Relaxed structures from a DFT study of an adlayer of C6H6 on Si-terminated hexagonal MoSi2(10-11)

They can include metastable forms and reference structures, such as a clean host or a free molecule. Learned potentials proposed many of the starting structures, and made any amorphous part.

A slab (C24H24Mo30Si70), relaxed in rev-vdW-DF2 with the first 45 atoms held:
148
Lattice="13.8718 0 0 -5.2924 12.8226 0 0 0 27.5" pbc="T T F"
Si 7.802 1.327 6.018
Si 2.546 1.763 6
Si 3.97 3.891 6.018
Si -1.287 4.328 6
Si 0.137 6.456 6.018
Si 8.752 6.892 6
Si -3.696 9.02 6.018
Si 4.919 9.457 6
Si 6.343 11.585 6.018
Si 1.086 12.021 6
Si 11.927 1.24 6.596
Si 8.094 3.804 6.596
Si 4.261 6.369 6.596
Si 0.429 8.933 6.596
Si -3.404 11.498 6.596
Si 5.538 2.025 7.139
Mo 0.258 2.458 7.148
Si 1.705 4.59 7.139
Mo 10.297 5.023 7.148
Si -2.128 7.154 7.139
Mo 6.464 7.587 7.148
Si 7.911 9.719 7.139
Mo 2.631 10.152 7.148
Si 4.079 12.283 7.139
Mo -1.202 12.716 7.148
Mo 9.633 1.958 7.717
Mo 5.8 4.523 7.717
Mo 1.968 7.087 7.717
Mo -1.865 9.652 7.717
Mo 8.174 12.216 7.717
Mo 7.054 0.176 8.287
Si 1.803 0.589 8.296
Mo 3.221 2.74 8.287
Si 11.842 3.153 8.296
Mo -0.612 5.305 8.287
Si 8.009 5.718 8.296
Mo 9.427 7.869 8.287
Si 4.176 8.282 8.296
Mo 5.594 10.434 8.287
Si 0.343 10.847 8.296
Si 11.172 0.112 8.839
Si 7.34 2.676 8.839
Si 3.507 5.241 8.839
Si -0.326 7.805 8.839
Si -4.159 10.37 8.839
Si 4.683 0.877 9.43
Si 13.305 1.326 9.376
Si 0.85 3.44 9.431
Si 9.473 3.889 9.374
Si 10.888 6.005 9.429
Si 5.639 6.455 9.373
Si 7.056 8.569 9.429
Si 1.806 9.019 9.376
Si 3.224 11.133 9.43
Si -2.026 11.584 9.374
Si 8.793 0.778 10.091
Si 4.963 3.343 10.09
Si 1.128 5.906 10.091
Si -2.705 8.471 10.091
Si 7.336 11.036 10.092
Mo 11.007 1.957 10.481
Mo 7.178 4.525 10.465
Mo 3.343 7.085 10.479
Mo -0.491 9.652 10.48
Mo -4.321 12.22 10.476
Si 2.401 1.546 10.594
Si -1.43 4.112 10.595
Si 8.608 6.675 10.597
Si 4.775 9.239 10.595
Si 0.941 11.807 10.593
Mo 6.528 1.483 11.184
Mo 2.699 4.042 11.176
Mo -1.137 6.611 11.176
Mo 8.901 9.174 11.18
Mo 5.072 11.737 11.175
Mo 0.068 2.211 11.613
Mo 10.109 4.777 11.613
Mo 6.278 7.336 11.609
Mo 2.444 9.901 11.613
Mo -1.391 12.468 11.609
Si 12.559 0.134 11.848
Si 8.728 2.699 11.845
Si 1.063 7.821 11.848
Si -2.777 10.393 11.843
Si 4.892 5.263 11.851
Si 4.197 2.113 12.242
Si 0.372 4.678 12.246
Si 10.406 7.244 12.243
Si 6.575 9.804 12.242
Si 2.74 12.369 12.241
Si 1.655 0.373 12.837
Si 10.242 0.984 12.836
Si 11.699 2.94 12.825
Si 6.413 3.559 12.811
Si 7.861 5.498 12.823
Si 2.575 6.107 12.838
Si 4.036 8.052 12.829
Si -1.252 8.689 12.825
Si 0.209 10.641 12.83
Si 8.787 11.242 12.828
H 4.429 10.731 14.511
H -1.428 6.591 15.142
H 4.35 0.017 15.287
H -1.284 4.128 15.394
H 2.59 9.307 15.362
C 4.993 0.868 15.524
H 3.364 2.295 15.514
C 4.062 10.874 15.53
C 4.44 2.147 15.645
C -0.523 6.142 15.558
H 1.508 12.506 15.575
C 6.368 0.681 15.675
C -0.439 4.754 15.689
H 9.796 6.535 15.687
H 7.314 6.734 15.708
C 9.327 7.519 15.767
C 7.934 7.63 15.785
H 0.486 8.032 15.817
C 5.266 3.239 15.927
C 0.551 6.948 15.938
H -2.663 8.585 15.861
C 10.119 8.668 15.863
C 7.331 8.884 15.895
H 6.243 8.972 15.914
C 7.193 1.773 15.958
H 4.841 4.243 16.003
C 9.518 9.923 15.97
C 8.124 10.031 15.987
C 3.025 10.07 16.013
H -3.735 10.82 16.042
H 5.425 12.493 15.962
H 8.269 1.626 16.068
C 6.642 3.05 16.087
H 7.652 11.012 16.079
C 0.722 4.17 16.201
H 0.788 3.083 16.296
H 7.289 3.904 16.298
C 4.619 11.861 16.346
C 1.709 6.365 16.459
C 1.792 4.976 16.592
H 2.551 6.993 16.756
H 2.694 4.521 17.008
C 2.548 10.254 17.312
C 4.14 12.045 17.645
H 1.736 9.629 17.691
C 3.105 11.242 18.127
H 4.572 12.818 18.283
H 2.728 11.389 19.14

A slab (C24H24Mo30Si70), relaxed in rev-vdW-DF2 with the first 45 atoms held:
148
Lattice="13.8718 0 0 -5.2924 12.8226 0 0 0 27.5" pbc="T T F"
Si 7.802 1.327 6.018
Si 2.546 1.763 6
Si 3.97 3.891 6.018
Si -1.287 4.328 6
Si 0.137 6.456 6.018
Si 8.752 6.892 6
Si -3.696 9.02 6.018
Si 4.919 9.457 6
Si 6.343 11.585 6.018
Si 1.086 12.021 6
Si 11.927 1.24 6.596
Si 8.094 3.804 6.596
Si 4.261 6.369 6.596
Si 0.429 8.933 6.596
Si -3.404 11.498 6.596
Si 5.538 2.025 7.139
Mo 0.258 2.458 7.148
Si 1.705 4.59 7.139
Mo 10.297 5.023 7.148
Si -2.128 7.154 7.139
Mo 6.464 7.587 7.148
Si 7.911 9.719 7.139
Mo 2.631 10.152 7.148
Si 4.079 12.283 7.139
Mo -1.202 12.716 7.148
Mo 9.633 1.958 7.717
Mo 5.8 4.523 7.717
Mo 1.968 7.087 7.717
Mo -1.865 9.652 7.717
Mo 8.174 12.216 7.717
Mo 7.054 0.176 8.287
Si 1.803 0.589 8.296
Mo 3.221 2.74 8.287
Si 11.842 3.153 8.296
Mo -0.612 5.305 8.287
Si 8.009 5.718 8.296
Mo 9.427 7.869 8.287
Si 4.176 8.282 8.296
Mo 5.594 10.434 8.287
Si 0.343 10.847 8.296
Si 11.172 0.112 8.839
Si 7.34 2.676 8.839
Si 3.507 5.241 8.839
Si -0.326 7.805 8.839
Si -4.159 10.37 8.839
Si 4.681 0.875 9.429
Si 13.305 1.326 9.374
Si 0.849 3.44 9.431
Si 9.473 3.89 9.374
Si 10.888 6.005 9.431
Si 5.639 6.454 9.375
Si 7.057 8.568 9.429
Si 1.807 9.018 9.377
Si 3.224 11.133 9.429
Si -2.026 11.583 9.378
Si 8.794 0.778 10.088
Si 4.959 3.342 10.092
Si 1.126 5.905 10.092
Si -2.702 8.471 10.091
Si 7.337 11.036 10.09
Mo 11.007 1.958 10.47
Mo 7.175 4.523 10.469
Mo 3.342 7.087 10.48
Mo -0.488 9.653 10.481
Mo -4.321 12.216 10.477
Si 2.402 1.548 10.598
Si -1.432 4.112 10.591
Si 8.607 6.673 10.595
Si 4.778 9.241 10.596
Si 0.945 11.806 10.596
Mo 6.53 1.482 11.171
Mo 2.696 4.046 11.18
Mo -1.139 6.61 11.184
Mo 8.905 9.171 11.178
Mo 5.074 11.74 11.17
Mo 0.067 2.21 11.612
Mo 10.107 4.774 11.612
Mo 6.278 7.337 11.613
Mo 2.447 9.906 11.614
Mo -1.389 12.471 11.618
Si 12.559 0.136 11.847
Si 8.723 2.7 11.845
Si 4.898 5.259 11.846
Si 1.064 7.826 11.844
Si -2.772 10.389 11.848
Si 4.202 2.117 12.246
Si 10.399 7.242 12.244
Si 6.582 9.805 12.238
Si 2.749 12.379 12.239
Si 0.36 4.67 12.253
Si 1.653 0.375 12.831
Si 10.246 0.998 12.824
Si 11.702 2.951 12.825
Si 6.412 3.542 12.831
Si 7.86 5.491 12.825
Si 2.584 6.119 12.826
Si 4.04 8.071 12.831
Si -1.245 8.685 12.829
Si 0.207 10.641 12.833
Si 8.787 11.24 12.829
H 4.638 10.721 14.476
H 6.324 0.386 15.118
H 6.518 12.149 15.258
H 8.675 1.092 15.538
H 2.356 4.486 15.519
H 0.365 5.981 15.467
C 4.602 11.174 15.47
C 6.531 1.363 15.562
C 0.236 4.906 15.618
H 9.454 5.958 15.571
H -2.422 7.456 15.634
H 4.445 1.903 15.711
C 1.355 4.067 15.653
C 9.326 7.038 15.687
C 10.444 7.877 15.717
C 7.85 1.763 15.79
H 2.062 2.035 15.849
C 1.191 2.694 15.839
C -1.043 4.37 15.792
H -1.919 5.022 15.765
H 7.168 6.927 15.751
C 8.043 7.58 15.795
C 5.476 2.218 15.893
C 7.878 8.957 15.946
C -3.592 9.257 15.861
H -2.718 9.912 15.875
H 2.674 10.326 15.939
C 5.656 11.979 15.911
C -0.087 2.158 16.005
C -1.204 2.996 15.989
H 6.876 9.382 16.038
C 8.997 9.794 15.981
H -0.211 1.08 16.135
H 11.668 2.574 16.12
H 8.867 10.871 16.109
C 8.111 3.016 16.347
C 3.496 10.953 16.293
H 9.143 3.328 16.525
C 5.738 3.469 16.457
C 7.056 3.868 16.685
H 4.912 4.135 16.719
H 7.263 4.843 17.131
C 5.605 12.558 17.181
H 11.721 0.36 17.535
C 3.444 11.537 17.561
C 4.498 12.338 18.004
H 2.577 11.373 18.203
H 4.456 12.796 18.994

A slab (C24H24Mo30Si70), relaxed in rev-vdW-DF2 with the first 45 atoms held:
148
Lattice="13.8718 0 0 -5.2924 12.8226 0 0 0 27.5" pbc="T T F"
Si 7.802 1.327 6.018
Si 2.546 1.763 6
Si 3.97 3.891 6.018
Si -1.287 4.328 6
Si 0.137 6.456 6.018
Si 8.752 6.892 6
Si -3.696 9.02 6.018
Si 4.919 9.457 6
Si 6.343 11.585 6.018
Si 1.086 12.021 6
Si 11.927 1.24 6.596
Si 8.094 3.804 6.596
Si 4.261 6.369 6.596
Si 0.429 8.933 6.596
Si -3.404 11.498 6.596
Si 5.538 2.025 7.139
Mo 0.258 2.458 7.148
Si 1.705 4.59 7.139
Mo 10.297 5.023 7.148
Si -2.128 7.154 7.139
Mo 6.464 7.587 7.148
Si 7.911 9.719 7.139
Mo 2.631 10.152 7.148
Si 4.079 12.283 7.139
Mo -1.202 12.716 7.148
Mo 9.633 1.958 7.717
Mo 5.8 4.523 7.717
Mo 1.968 7.087 7.717
Mo -1.865 9.652 7.717
Mo 8.174 12.216 7.717
Mo 7.054 0.176 8.287
Si 1.803 0.589 8.296
Mo 3.221 2.74 8.287
Si 11.842 3.153 8.296
Mo -0.612 5.305 8.287
Si 8.009 5.718 8.296
Mo 9.427 7.869 8.287
Si 4.176 8.282 8.296
Mo 5.594 10.434 8.287
Si 0.343 10.847 8.296
Si 11.172 0.112 8.839
Si 7.34 2.676 8.839
Si 3.507 5.241 8.839
Si -0.326 7.805 8.839
Si -4.159 10.37 8.839
Si 4.681 0.875 9.429
Si 13.305 1.326 9.375
Si 0.849 3.44 9.431
Si 9.473 3.89 9.374
Si 10.888 6.005 9.43
Si 5.639 6.454 9.375
Si 7.057 8.569 9.429
Si 1.807 9.018 9.377
Si 3.224 11.133 9.429
Si -2.026 11.583 9.378
Si 8.794 0.778 10.088
Si 4.959 3.341 10.092
Si 1.127 5.906 10.092
Si -2.702 8.471 10.091
Si 7.337 11.037 10.089
Mo 11.006 1.958 10.47
Mo 7.174 4.522 10.47
Mo 3.342 7.087 10.481
Mo -0.488 9.653 10.482
Mo -4.321 12.217 10.478
Si 2.402 1.548 10.598
Si -1.432 4.112 10.591
Si 8.607 6.673 10.594
Si 4.777 9.242 10.596
Si 0.944 11.806 10.596
Mo 6.528 1.482 11.171
Mo 2.696 4.046 11.181
Mo -1.139 6.609 11.183
Mo 8.905 9.171 11.178
Mo 5.074 11.741 11.169
Mo 0.065 2.21 11.614
Mo 10.107 4.774 11.612
Mo 6.278 7.338 11.612
Mo 2.447 9.907 11.614
Mo -1.39 12.47 11.617
Si 12.557 0.136 11.848
Si 8.723 2.699 11.843
Si 4.897 5.261 11.844
Si 1.063 7.827 11.845
Si -2.772 10.388 11.849
Si 4.201 2.115 12.245
Si 10.399 7.242 12.244
Si 6.584 9.806 12.236
Si 2.748 12.379 12.239
Si 0.359 4.67 12.252
Si 1.652 0.376 12.834
Si 10.244 1.001 12.826
Si 11.702 2.952 12.824
Si 6.413 3.545 12.829
Si 7.862 5.497 12.822
Si 2.584 6.121 12.827
Si 4.04 8.074 12.831
Si -1.247 8.684 12.831
Si 0.207 10.641 12.833
Si 8.788 11.237 12.83
H 4.749 10.802 14.449
H 6.311 0.331 15.099
H 0.157 6.035 15.389
H 6.489 12.285 15.424
H 2.175 4.583 15.518
C 4.612 11.216 15.452
H 8.602 1.17 15.604
C 6.447 1.316 15.552
H 4.33 1.728 15.626
C 0.048 4.964 15.581
H 9.368 5.987 15.589
H -2.51 7.489 15.63
C 1.182 4.148 15.659
H 11.762 5.043 15.704
C 9.239 7.067 15.698
C 10.356 7.909 15.715
H 2.695 10.267 15.733
C 7.731 1.789 15.829
C 5.332 2.105 15.848
C -1.222 4.41 15.766
H 7.083 6.952 15.777
C 7.956 7.607 15.811
H 1.928 2.141 15.943
C 1.044 2.781 15.898
C -3.682 9.289 15.851
H -2.81 9.946 15.855
C 12.513 3.042 16.017
C 7.788 8.985 15.955
C 8.906 9.825 15.977
C 5.589 12.051 16.002
C -0.226 2.228 16.077
H 6.786 9.408 16.053
H 8.775 10.902 16.1
H 11.52 2.608 16.157
C 3.456 10.915 16.175
H -0.331 1.155 16.255
C 7.898 3.052 16.404
C 5.5 3.367 16.424
H 8.904 3.422 16.622
C 6.784 3.839 16.704
H 4.628 3.983 16.659
H 6.918 4.823 17.159
C 5.412 12.579 17.282
C 3.278 11.448 17.453
H 11.466 0.406 17.72
H 2.373 11.222 18.019
C 4.256 12.277 18.006
H 4.114 12.695 19.005

A slab (C30H30Mo30Si70), relaxed in rev-vdW-DF2 with the first 45 atoms held:
160
Lattice="13.8718 0 0 -5.2924 12.8226 0 0 0 27.5" pbc="T T F"
Si 7.802 1.327 6.018
Si 2.546 1.763 6
Si 3.97 3.891 6.018
Si -1.287 4.328 6
Si 0.137 6.456 6.018
Si 8.752 6.892 6
Si -3.696 9.02 6.018
Si 4.919 9.457 6
Si 6.343 11.585 6.018
Si 1.086 12.021 6
Si 11.927 1.24 6.596
Si 8.094 3.804 6.596
Si 4.261 6.369 6.596
Si 0.429 8.933 6.596
Si -3.404 11.498 6.596
Si 5.538 2.025 7.139
Mo 0.258 2.458 7.148
Si 1.705 4.59 7.139
Mo 10.297 5.023 7.148
Si -2.128 7.154 7.139
Mo 6.464 7.587 7.148
Si 7.911 9.719 7.139
Mo 2.631 10.152 7.148
Si 4.079 12.283 7.139
Mo -1.202 12.716 7.148
Mo 9.633 1.958 7.717
Mo 5.8 4.523 7.717
Mo 1.968 7.087 7.717
Mo -1.865 9.652 7.717
Mo 8.174 12.216 7.717
Mo 7.054 0.176 8.287
Si 1.803 0.589 8.296
Mo 3.221 2.74 8.287
Si 11.842 3.153 8.296
Mo -0.612 5.305 8.287
Si 8.009 5.718 8.296
Mo 9.427 7.869 8.287
Si 4.176 8.282 8.296
Mo 5.594 10.434 8.287
Si 0.343 10.847 8.296
Si 11.172 0.112 8.839
Si 7.34 2.676 8.839
Si 3.507 5.241 8.839
Si -0.326 7.805 8.839
Si -4.159 10.37 8.839
Si 4.682 0.875 9.432
Si 13.305 1.325 9.373
Si 0.849 3.439 9.428
Si 9.473 3.889 9.377
Si 10.889 6.004 9.43
Si 5.64 6.454 9.376
Si 7.057 8.569 9.431
Si 1.808 9.02 9.373
Si 3.223 11.135 9.43
Si -2.027 11.584 9.376
Si 8.796 0.779 10.09
Si 4.963 3.339 10.089
Si 1.128 5.905 10.086
Si -2.704 8.471 10.091
Si 7.332 11.036 10.094
Mo 11.011 1.96 10.476
Mo 7.176 4.519 10.482
Mo 3.342 7.087 10.477
Mo -0.489 9.655 10.475
Mo -4.325 12.218 10.469
Si 2.4 1.544 10.597
Si -1.432 4.112 10.597
Si 8.609 6.676 10.594
Si 4.776 9.242 10.593
Si 0.939 11.804 10.594
Mo 6.53 1.476 11.178
Mo 2.697 4.043 11.17
Mo -1.138 6.611 11.183
Mo 8.905 9.175 11.183
Mo 5.067 11.739 11.186
Mo 0.073 2.21 11.612
Mo 10.11 4.776 11.614
Mo 6.277 7.338 11.614
Mo 2.439 9.902 11.608
Mo -1.395 12.468 11.618
Si 12.556 0.141 11.845
Si 4.899 5.254 11.842
Si 1.066 7.819 11.83
Si -2.774 10.391 11.843
Si 8.73 2.694 11.851
Si 4.197 2.111 12.247
Si 0.372 4.675 12.233
Si 6.572 9.804 12.249
Si 2.738 12.372 12.241
Si 10.402 7.244 12.251
Si 1.653 0.382 12.832
Si 10.246 0.992 12.83
Si 11.699 2.939 12.84
Si 6.418 3.544 12.833
Si 7.872 5.509 12.825
Si 2.594 6.111 12.819
Si 4.04 8.078 12.824
Si -1.242 8.676 12.819
Si 0.195 10.634 12.831
Si 8.781 11.26 12.82
H 5.159 5.491 15.033
H 3.306 3.91 15.068
H 1.193 7.95 15.051
H 0.659 5.527 15.159
H 1.44 12.242 15.248
H 2.689 10.088 15.302
H 1.079 2.838 15.372
C 3.235 2.915 15.513
C 2.493 12.227 15.544
H 9.239 6.201 15.646
H 7.258 7.708 15.635
C 3.19 11.016 15.586
C 1.985 2.321 15.698
C 9.377 7.284 15.696
C 8.263 8.128 15.694
H 7.895 1.546 15.83
H 5.368 2.719 15.786
H -2.335 7.156 15.782
C -3.204 7.817 15.772
C -3.028 9.203 15.85
C 8.444 9.509 15.769
C -4.139 10.046 15.847
H 7.576 10.173 15.763
C 8.435 0.597 15.877
C 4.393 2.245 15.92
H 3.666 7.274 15.907
C 0.725 7.536 15.949
H -2.021 9.621 15.909
H -4.001 11.127 15.894
C 5.312 5.885 16.042
C 0.424 6.174 16.009
H 5.075 10.045 15.983
C 4.535 10.995 15.955
C 9.782 0.576 16.247
C 1.894 1.06 16.294
C 5.185 12.188 16.286
H 0.913 0.601 16.441
H 6.998 4.598 16.449
C 4.301 0.983 16.508
H 10.294 1.508 16.494
C 4.484 6.899 16.526
H 6.24 12.175 16.57
C 3.051 0.391 16.698
H 5.205 0.465 16.835
C 6.347 5.387 16.835
C 0.431 8.365 17.034
H 0.671 9.43 16.988
H -0.403 4.572 17.199
C -0.173 5.639 17.151
H -2.312 12.231 17.169
C 4.699 7.425 17.801
C 6.562 5.912 18.11
C -0.472 6.468 18.234
C -0.169 7.83 18.175
H 4.049 8.217 18.179
C 5.74 6.934 18.591
H 7.377 5.531 18.727
H -0.405 8.478 19.022
H -0.941 6.053 19.127
H 5.913 7.347 19.586

A slab (C30H30Mo30Si70), relaxed in rev-vdW-DF2 with the first 45 atoms held:
160
Lattice="13.8718 0 0 -5.2924 12.8226 0 0 0 27.5" pbc="T T F"
Si 7.802 1.327 6.018
Si 2.546 1.763 6
Si 3.97 3.891 6.018
Si -1.287 4.328 6
Si 0.137 6.456 6.018
Si 8.752 6.892 6
Si -3.696 9.02 6.018
Si 4.919 9.457 6
Si 6.343 11.585 6.018
Si 1.086 12.021 6
Si 11.927 1.24 6.596
Si 8.094 3.804 6.596
Si 4.261 6.369 6.596
Si 0.429 8.933 6.596
Si -3.404 11.498 6.596
Si 5.538 2.025 7.139
Mo 0.258 2.458 7.148
Si 1.705 4.59 7.139
Mo 10.297 5.023 7.148
Si -2.128 7.154 7.139
Mo 6.464 7.587 7.148
Si 7.911 9.719 7.139
Mo 2.631 10.152 7.148
Si 4.079 12.283 7.139
Mo -1.202 12.716 7.148
Mo 9.633 1.958 7.717
Mo 5.8 4.523 7.717
Mo 1.968 7.087 7.717
Mo -1.865 9.652 7.717
Mo 8.174 12.216 7.717
Mo 7.054 0.176 8.287
Si 1.803 0.589 8.296
Mo 3.221 2.74 8.287
Si 11.842 3.153 8.296
Mo -0.612 5.305 8.287
Si 8.009 5.718 8.296
Mo 9.427 7.869 8.287
Si 4.176 8.282 8.296
Mo 5.594 10.434 8.287
Si 0.343 10.847 8.296
Si 11.172 0.112 8.839
Si 7.34 2.676 8.839
Si 3.507 5.241 8.839
Si -0.326 7.805 8.839
Si -4.159 10.37 8.839
Si 4.682 0.877 9.429
Si 13.304 1.325 9.377
Si 0.848 3.44 9.431
Si 9.473 3.89 9.372
Si 10.889 6.005 9.43
Si 5.639 6.454 9.375
Si 7.058 8.568 9.429
Si 1.806 9.018 9.377
Si 3.223 11.133 9.429
Si -2.026 11.583 9.376
Si 8.792 0.775 10.095
Si 4.962 3.344 10.086
Si 1.127 5.908 10.091
Si -2.703 8.471 10.09
Si 7.337 11.036 10.09
Mo 11.005 1.957 10.477
Mo 7.176 4.522 10.468
Mo 3.342 7.085 10.484
Mo -0.489 9.652 10.472
Mo -4.321 12.218 10.48
Si 2.4 1.546 10.596
Si -1.435 4.11 10.598
Si 8.609 6.673 10.593
Si 4.775 9.24 10.592
Si 0.946 11.806 10.595
Mo 6.53 1.483 11.176
Mo 2.697 4.043 11.175
Mo -1.138 6.611 11.186
Mo 8.905 9.171 11.178
Mo 5.071 11.737 11.175
Mo 0.065 2.208 11.617
Mo 10.107 4.776 11.609
Mo 6.28 7.335 11.612
Mo 2.445 9.906 11.615
Mo -1.389 12.47 11.611
Si 12.556 0.131 11.847
Si 8.724 2.703 11.839
Si 4.891 5.262 11.85
Si 1.067 7.824 11.846
Si -2.767 10.386 11.848
Si 4.204 2.118 12.236
Si 0.37 4.677 12.233
Si 10.401 7.242 12.245
Si 6.575 9.804 12.234
Si 2.742 12.371 12.255
Si 1.663 0.369 12.837
Si 10.237 0.982 12.839
Si 11.687 2.937 12.838
Si 6.413 3.558 12.822
Si 7.867 5.499 12.819
Si 2.583 6.11 12.847
Si 4.047 8.069 12.828
Si -1.24 8.687 12.826
Si 0.198 10.642 12.827
Si 8.79 11.239 12.826
H 0.834 3.246 15.03
H 6.561 11.05 14.972
H 5.197 0.336 15.059
H -0.995 4.933 15.086
H 3.227 1.837 15.244
H 2.326 8.882 15.157
H 12.978 0.391 15.471
C 5.321 1.346 15.459
C 4.215 2.197 15.548
H 9.971 5.738 15.531
H -2.098 7.468 15.564
H 1.692 11.239 15.614
C 6.075 11.779 15.626
C 9.718 6.792 15.671
C -3.145 7.761 15.676
H 7.455 1.148 15.761
C 6.583 1.801 15.847
H 7.595 6.419 15.832
C 8.384 7.174 15.839
C -3.47 9.11 15.842
H -2.678 9.863 15.843
C 11.999 0.17 15.906
C 1.573 9.105 15.917
H 4.326 10.547 15.945
C 0.388 3.535 15.986
C 4.369 3.502 16.026
C -0.643 4.477 16.018
C 8.06 8.522 16.006
C 9.068 9.489 16.008
H 3.504 4.166 16.09
H 7.017 8.819 16.142
C 1.208 10.43 16.168
H 8.813 10.542 16.151
C 4.818 11.497 16.166
C 6.735 3.102 16.334
C 5.629 3.951 16.424
H 1.238 7.028 16.415
H 7.725 3.459 16.629
C 0.96 8.066 16.618
C 11.371 1.109 16.727
H 5.748 4.97 16.799
H 11.861 2.06 16.941
C 4.194 12.433 16.994
C 0.23 10.719 17.122
H 1.639 2.213 17.152
C 0.835 2.951 17.174
C -1.229 4.83 17.236
C 10.116 0.827 17.27
H -2.04 5.56 17.263
H -0.055 11.755 17.318
H 3.219 12.208 17.431
C -0.017 8.354 17.574
C -0.382 9.679 17.826
H 9.627 1.559 17.918
H -0.496 7.541 18.122
C 0.253 3.308 18.392
C -0.779 4.247 18.422
H -1.148 9.9 18.57
H 0.602 2.849 19.318
H -1.239 4.522 19.373

A slab (C30H30Mo30Si70), relaxed in rev-vdW-DF2 with the first 45 atoms held:
160
Lattice="13.8718 0 0 -5.2924 12.8226 0 0 0 27.5" pbc="T T F"
Si 7.802 1.327 6.018
Si 2.546 1.763 6
Si 3.97 3.891 6.018
Si -1.287 4.328 6
Si 0.137 6.456 6.018
Si 8.752 6.892 6
Si -3.696 9.02 6.018
Si 4.919 9.457 6
Si 6.343 11.585 6.018
Si 1.086 12.021 6
Si 11.927 1.24 6.596
Si 8.094 3.804 6.596
Si 4.261 6.369 6.596
Si 0.429 8.933 6.596
Si -3.404 11.498 6.596
Si 5.538 2.025 7.139
Mo 0.258 2.458 7.148
Si 1.705 4.59 7.139
Mo 10.297 5.023 7.148
Si -2.128 7.154 7.139
Mo 6.464 7.587 7.148
Si 7.911 9.719 7.139
Mo 2.631 10.152 7.148
Si 4.079 12.283 7.139
Mo -1.202 12.716 7.148
Mo 9.633 1.958 7.717
Mo 5.8 4.523 7.717
Mo 1.968 7.087 7.717
Mo -1.865 9.652 7.717
Mo 8.174 12.216 7.717
Mo 7.054 0.176 8.287
Si 1.803 0.589 8.296
Mo 3.221 2.74 8.287
Si 11.842 3.153 8.296
Mo -0.612 5.305 8.287
Si 8.009 5.718 8.296
Mo 9.427 7.869 8.287
Si 4.176 8.282 8.296
Mo 5.594 10.434 8.287
Si 0.343 10.847 8.296
Si 11.172 0.112 8.839
Si 7.34 2.676 8.839
Si 3.507 5.241 8.839
Si -0.326 7.805 8.839
Si -4.159 10.37 8.839
Si 4.682 0.875 9.431
Si 13.305 1.325 9.373
Si 0.849 3.439 9.428
Si 9.473 3.889 9.377
Si 10.889 6.004 9.43
Si 5.64 6.454 9.376
Si 7.057 8.569 9.431
Si 1.808 9.02 9.372
Si 3.223 11.136 9.43
Si -2.027 11.584 9.375
Si 8.796 0.78 10.09
Si 4.963 3.34 10.088
Si 1.128 5.905 10.085
Si -2.704 8.471 10.09
Si 7.332 11.036 10.095
Mo 11.011 1.96 10.476
Mo 7.176 4.519 10.481
Mo 3.342 7.087 10.477
Mo -0.49 9.655 10.474
Mo -4.324 12.218 10.469
Si 2.4 1.545 10.597
Si -1.432 4.112 10.597
Si 8.608 6.676 10.594
Si 4.776 9.243 10.593
Si 0.939 11.805 10.594
Mo 6.53 1.477 11.178
Mo 2.697 4.043 11.169
Mo -1.139 6.612 11.182
Mo 8.905 9.176 11.182
Mo 5.067 11.739 11.185
Mo 0.072 2.211 11.611
Mo 10.109 4.777 11.614
Mo 6.277 7.338 11.614
Mo 2.44 9.903 11.608
Mo -1.396 12.468 11.618
Si 12.556 0.141 11.847
Si 4.898 5.255 11.842
Si 1.066 7.82 11.828
Si -2.775 10.392 11.841
Si 8.73 2.695 11.851
Si 4.198 2.112 12.245
Si 0.371 4.675 12.234
Si 10.401 7.244 12.25
Si 2.738 12.372 12.242
Si 6.572 9.804 12.25
Si 1.652 0.384 12.831
Si 10.245 0.993 12.829
Si 11.7 2.938 12.84
Si 6.418 3.544 12.832
Si 7.871 5.51 12.825
Si 2.591 6.113 12.817
Si 4.041 8.078 12.825
Si -1.242 8.675 12.817
Si 0.195 10.633 12.829
Si 8.781 11.26 12.82
H 5.044 5.504 15.017
H 1.198 7.962 15.027
H 3.062 3.937 15.069
H 0.656 5.544 15.188
H 1.39 12.193 15.243
H 2.712 10.082 15.312
H 0.892 2.771 15.451
C 3.047 2.939 15.515
C 2.444 12.216 15.536
H 9.145 6.21 15.637
C 3.182 11.03 15.586
C 1.83 2.292 15.743
H 5.194 2.831 15.708
H -2.412 7.132 15.732
C 9.3 7.291 15.687
H 7.187 7.744 15.662
C 10.6 7.806 15.74
C 8.199 8.152 15.706
H 7.774 1.54 15.802
C -3.075 9.188 15.821
C 8.4 9.529 15.784
C 9.698 10.048 15.842
H 7.542 10.207 15.797
C 8.346 0.61 15.855
C 4.246 2.316 15.874
C 0.7 7.576 15.92
H -2.061 9.592 15.865
H -4.018 11.126 15.893
C 4.529 11.057 15.95
C 5.244 5.887 16.021
C 0.393 6.216 16.011
H 3.626 7.315 15.957
H 5.1 10.126 15.985
C 9.695 0.638 16.219
C 1.814 1.027 16.335
C 5.139 12.274 16.267
H 6.916 4.561 16.357
H 0.859 0.527 16.517
C 4.229 1.049 16.459
H 10.176 1.59 16.454
C 4.458 6.917 16.542
H 6.195 12.301 16.545
C 3.012 0.404 16.692
H 5.166 0.567 16.747
C 6.296 5.36 16.773
H 0.615 9.501 16.9
C 0.371 8.437 16.969
C -0.246 5.716 17.147
H -0.481 4.652 17.218
H -2.293 12.24 17.161
C 4.731 7.427 17.813
C 6.568 5.869 18.044
C -0.269 7.938 18.105
C -0.579 6.579 18.194
H 4.113 8.231 18.221
H 7.396 5.465 18.629
C 5.787 6.905 18.562
H -0.531 8.611 18.924
H -1.081 6.191 19.082
H 6.003 7.305 19.554
